Relaxed structures: Fm-3m PtSn2(111) on Fm-3m Ag(111)

3 cells of PtSn2(111) on 7 of Ag(111), with [11-2] along [2-31]; the film is strained by −3.4% and −3.4% in the plane and +4.9% along its normal. The learned potential PET-MAD placed the film on the substrate, for up to three pairs of terminations. DFT then relaxed up to 6 Å on each side of the interface, with the rest of the substrate held and the rest of the film rigid, and the same atoms of each slab alone.

The interface (35 Ag, 12 Pt and 24 Sn atoms), relaxed in r2SCAN+rVV10:
71
Lattice="-1.4434 7.5003 0 -5.7737 -5.0002 0 0 0 40.32" pbc="T T F"
Ag -5.772 -3.334 7.42
Ag -4.329 -0.834 7.42
Ag -1.442 -0.834 7.42
Ag -5.772 1.666 7.42
Ag -2.886 1.666 7.42
Ag -4.329 4.166 7.42
Ag -1.442 4.166 7.42
Ag -4.329 -2.504 9.779
Ag -5.773 -0.004 9.779
Ag -2.886 -0.004 9.779
Ag -4.329 2.496 9.779
Ag -1.442 2.496 9.779
Ag -2.886 4.996 9.779
Ag -1.442 7.497 9.779
Ag -5.774 -1.667 12.129
Ag -2.887 -1.667 12.129
Ag -4.33 0.833 12.129
Ag -1.443 0.833 12.129
Ag -5.774 3.333 12.129
Ag -2.887 3.333 12.129
Ag -1.443 5.834 12.129
Ag -5.79 -3.312 14.425
Ag -5.762 1.654 14.44
Ag -4.298 4.167 14.45
Ag -1.479 -0.877 14.48
Ag -4.353 -0.789 14.474
Ag -2.841 1.661 14.487
Ag -1.448 4.186 14.632
Ag -5.774 -4.995 16.652
Ag -4.317 -2.518 16.664
Ag -4.331 2.49 16.723
Ag -2.889 -0.01 16.855
Ag -5.761 0.051 17.031
Ag -1.371 2.468 16.967
Ag -2.928 4.979 17.133
Sn -4.576 -1.581 19.179
Sn -3.119 2.579 19.182
Sn -1.684 6.704 19.196
Pt -5.053 0.902 20.287
Pt -0.723 1.737 20.285
Pt -3.613 5.071 20.303
Sn -2.644 0.074 21.188
Sn -5.537 3.403 21.178
Sn -1.199 4.231 21.195
Sn -5.045 0.905 23.061
Sn -0.714 1.728 23.06
Sn -3.61 5.067 23.067
Pt -2.64 0.067 24.085
Pt -5.528 3.398 24.088
Pt -1.195 4.231 24.075
Sn -4.562 -1.602 25.079
Sn -3.119 2.565 25.079
Sn -1.675 6.732 25.079
Sn -2.638 0.065 26.927
Sn -5.524 3.398 26.927
Sn -1.194 4.232 26.927
Pt -4.561 -1.602 27.958
Pt -3.118 2.565 27.958
Pt -1.674 6.732 27.958
Sn -5.043 0.898 28.972
Sn -0.712 1.731 28.972
Sn -3.599 5.064 28.972
Sn -4.559 -1.605 30.848
Sn -3.116 2.562 30.848
Sn -1.672 6.729 30.848
Pt -5.041 0.896 31.726
Pt -0.71 1.729 31.726
Pt -3.597 5.063 31.726
Sn -2.634 0.059 32.888
Sn -5.521 3.392 32.888
Sn -1.191 4.226 32.888

The strained slab of Fm-3m PtSn2(111) alone (12 Pt and 24 Sn atoms), relaxed in r2SCAN+rVV10:
36
Lattice="-1.4434 7.5003 0 -5.7737 -5.0002 0 0 0 26.88" pbc="T T F"
Sn -4.574 -1.6 6.6
Sn -3.131 2.567 6.6
Sn -1.687 6.734 6.6
Pt -5.053 0.9 7.757
Pt -0.723 1.733 7.757
Pt -3.61 5.067 7.757
Sn -2.645 0.065 8.601
Sn -5.532 3.399 8.601
Sn -1.201 4.232 8.601
Sn -5.044 0.895 10.497
Sn -0.714 1.728 10.497
Sn -3.601 5.062 10.497
Pt -2.639 0.061 11.499
Pt -5.526 3.395 11.499
Pt -1.195 4.228 11.499
Sn -4.565 -1.605 12.507
Sn -3.121 2.562 12.507
Sn -1.678 6.728 12.507
Sn -2.64 0.061 14.355
Sn -5.527 3.395 14.355
Sn -1.197 4.228 14.355
Pt -4.564 -1.605 15.386
Pt -3.12 2.562 15.386
Pt -1.677 6.729 15.386
Sn -5.045 0.894 16.4
Sn -0.715 1.727 16.4
Sn -3.602 5.061 16.4
Sn -4.562 -1.608 18.276
Sn -3.118 2.559 18.276
Sn -1.675 6.726 18.276
Pt -5.043 0.892 19.154
Pt -0.713 1.726 19.154
Pt -3.6 5.059 19.154
Sn -2.637 0.056 20.316
Sn -5.524 3.389 20.316
Sn -1.194 4.222 20.316
